Relaxed crystal structures

BaCu3Si4O12 (C2/m), relaxed in r2SCAN+U:
{"group": "C2/m", "cell": {"a": 5.234, "b": 9.028, "c": 10.031, "beta": 97.29}, "sites": [["Ba", "2b", 0, 0.5, 0], ["Cu", "2c", 0, 0, 0.5], ["Cu", "4h", 0, 0.3493, 0.5], ["Si", "8j", 0.052, 0.1697, 0.224], ["O", "4i", 0.0395, 0, 0.1576], ["O", "8j", 0.2847, 0.2499, 0.1489], ["O", "8j", 0.0985, 0.1805, 0.3794], ["O", "4i", 0.1511, 0.5, 0.397]]}

KLiCu2Si4O12 (C2/m), relaxed in HSEsol:
{"group": "C2/m", "cell": {"a": 5.332, "b": 8.711, "c": 10.147, "beta": 97.81}, "sites": [["K", "2b", 0, 0.5, 0], ["Li", "2c", 0, 0, 0.5], ["Cu", "4h", 0, 0.3433, 0.5], ["Si", "8j", 0.0292, 0.1742, 0.2301], ["O", "4i", 0.0022, 0, 0.1748], ["O", "8j", 0.2663, 0.2443, 0.1621], ["O", "8j", 0.0738, 0.185, 0.387], ["O", "4i", 0.0835, 0.5, 0.402]]}

CuCo2O4H (R-3m), relaxed in r2SCAN+U:
{"group": "R-3m", "cell": {"a": 2.841, "c": 29.934}, "sites": [["Cu", "3a", 0, 0, 0], ["H", "3b", 0, 0, 0.5], ["O", "6c", 0, 0, 0.062], ["O", "6c", 0, 0, 0.46], ["Co", "6c", 0, 0, 0.2388]]}

KCu3Co4Mn2O12 (P321), relaxed in r2SCAN+U:
{"group": "P321", "cell": {"a": 4.902, "c": 12.118}, "sites": [["K", "1b", 0, 0, 0.5], ["Cu", "3e", 0.3338, 0, 0], ["Co", "2c", 0, 0, 0.2347], ["Co", "2d", "1/3", "2/3", 0.7638], ["Mn", "2d", "1/3", "2/3", 0.2406], ["O", "6g", 0.3344, 0.0003, 0.1531], ["O", "6g", 0.6666, 0.9987, 0.3157]]}

CsCu3Co4Mn2O12 (C2/m), relaxed in r2SCAN+U:
{"group": "C2/m", "cell": {"a": 4.912, "b": 8.494, "c": 12.804, "beta": 90.99}, "sites": [["Cs", "2c", 0, 0, 0.5], ["Cu", "2a", 0, 0, 0], ["Cu", "4g", 0, 0.3317, 0], ["Mn", "4i", 0.3434, 0, 0.2268], ["Co", "8j", 0.343, 0.3332, 0.2231], ["O", "4i", 0.0057, 0, 0.145], ["O", "8j", 0.0067, 0.3329, 0.1449], ["O", "4i", 0.6774, 0, 0.2983], ["O", "8j", 0.6807, 0.3341, 0.2987]]}

PbCu4Co6Mn2O16 (C2/m), relaxed in r2SCAN+U:
{"group": "C2/m", "cell": {"a": 9.805, "b": 5.654, "c": 11.663, "beta": 91.4}, "sites": [["Pb", "2c", 0, 0, 0.5], ["Cu", "2a", 0, 0, 0], ["Cu", "2b", 0, 0.5, 0], ["Cu", "4e", 0.25, 0.25, 0], ["Mn", "4i", 0.1757, 0, 0.248], ["Co", "4i", 0.674, 0, 0.2469], ["Co", "8j", 0.4236, 0.2499, 0.2438], ["O", "4i", 0.0054, 0, 0.1586], ["O", "4i", 0.5056, 0, 0.1595], ["O", "8j", 0.2541, 0.2513, 0.1593], ["O", "4i", 0.3425, 0, 0.3272], ["O", "4i", 0.844, 0, 0.3272], ["O", "8j", 0.0923, 0.2457, 0.3295]]}

CsCu3Co4Ge2O12 (C2/m), relaxed in r2SCAN+U:
{"group": "C2/m", "cell": {"a": 4.928, "b": 8.519, "c": 12.829, "beta": 91.46}, "sites": [["Cs", "2c", 0, 0, 0.5], ["Cu", "2a", 0, 0, 0], ["Cu", "4g", 0, 0.333, 0], ["Ge", "4i", 0.3486, 0, 0.23], ["Co", "8j", 0.3477, 0.3332, 0.2217], ["O", "4i", 0.0131, 0, 0.1451], ["O", "8j", 0.0076, 0.335, 0.1451], ["O", "4i", 0.6861, 0, 0.297], ["O", "8j", 0.6857, 0.333, 0.2975]]}

CsCu3Co4Ge2O12 (P321), no spin, relaxed in r2SCAN+U:
{"group": "P321", "cell": {"a": 4.924, "c": 12.816}, "sites": [["Cs", "1b", 0, 0, 0.5], ["Cu", "3e", 0.3341, 0, 0], ["Co", "2c", 0, 0, 0.2212], ["Co", "2d", "1/3", "2/3", 0.7782], ["Ge", "2d", "1/3", "2/3", 0.2308], ["O", "6g", 0.3336, -0.0037, 0.1452], ["O", "6g", 0.6676, 1.0009, 0.2975]]}

CsCu3Co4Ge2O12 (P321), relaxed in r2SCAN+U:
{"group": "P321", "cell": {"a": 4.923, "c": 12.815}, "sites": [["Cs", "1b", 0, 0, 0.5], ["Cu", "3e", 0.3342, 0, 0], ["Co", "2c", 0, 0, 0.2213], ["Co", "2d", "1/3", "2/3", 0.7781], ["Ge", "2d", "1/3", "2/3", 0.2308], ["O", "6g", 0.3336, 0.9963, 0.1452], ["O", "6g", 0.6675, 0.0008, 0.2975]]}

CsCu3Co4Ge2O12 (Amm2), relaxed in r2SCAN+U:
{"group": "Amm2", "cell": {"a": 12.822, "b": 8.519, "c": 4.928}, "sites": [["Cs", "2b", 0.5, 0, 0.9642], ["Cu", "2a", 0, 0, -0.0007], ["Cu", "4d", 0, 0.3331, 0.9998], ["Ge", "4c", 0.2301, 0, 0.3332], ["Co", "8f", 0.2218, 0.3332, 0.333], ["O", "4c", 0.1452, 0, 0.0032], ["O", "8f", 0.1452, 0.335, 0.998], ["O", "4c", 0.2971, 0, 0.6663], ["O", "8f", 0.2976, 0.3331, 0.666]]}

CsCu3Co4Mn2O12 (P-1), relaxed in r2SCAN+U:
{"group": "P-1", "cell": {"a": 4.908, "b": 4.908, "c": 12.917, "alpha": 86.39, "beta": 97.27, "gamma": 120}, "sites": [["Cs", "1f", 0.5, 0, 0.5], ["Cu", "1a", 0, 0, 0], ["Cu", "2i", 0.336, 0.6676, 0], ["Co", "2i", 0.4081, 0.0008, 0.2224], ["Co", "2i", 0.7416, 0.6675, 0.223], ["Mn", "2i", 0.0763, 0.3341, 0.227], ["O", "2i", 0.0486, 0.0003, 0.1448], ["O", "2i", 0.3828, 0.6676, 0.1448], ["O", "2i", 0.7151, 0.3342, 0.1448], ["O", "2i", 0.7683, 0.0023, 0.2983], ["O", "2i", 0.0999, 0.666, 0.2983], ["O", "2i", 0.4319, 0.3343, 0.2983]]}

CsCu3Co4Mn2O12 (C2/m), relaxed in r2SCAN+U:
{"group": "C2/m", "cell": {"a": 4.911, "b": 8.504, "c": 25.584, "beta": 89.99}, "sites": [["Cs", "4i", 0.3083, 0, 0.3608], ["Cu", "4i", 0.3314, 0, 0.1107], ["Cu", "8j", 0.3337, 0.3325, 0.1106], ["Co", "2a", 0, 0, 0], ["Co", "4g", 0, 0.3333, 0], ["Co", "8j", 0.6657, 0.3332, 0.2223], ["Co", "2c", 0, 0, 0.5], ["Mn", "4i", 0.6659, 0, 0.2241], ["Mn", "4h", 0, 0.3332, 0.5], ["O", "4i", 0.3332, 0, 0.0381], ["O", "8j", 0.3333, 0.3333, 0.0381], ["O", "4i", 0.3317, 0, 0.1832], ["O", "8j", 0.3329, 0.3329, 0.1832], ["O", "4i", -0.0032, 0, 0.2599], ["O", "8j", 0.0001, 0.3341, 0.2601], ["O", "4i", 0.6648, 0, 0.4616], ["O", "8j", 0.6675, 0.3322, 0.4617]]}
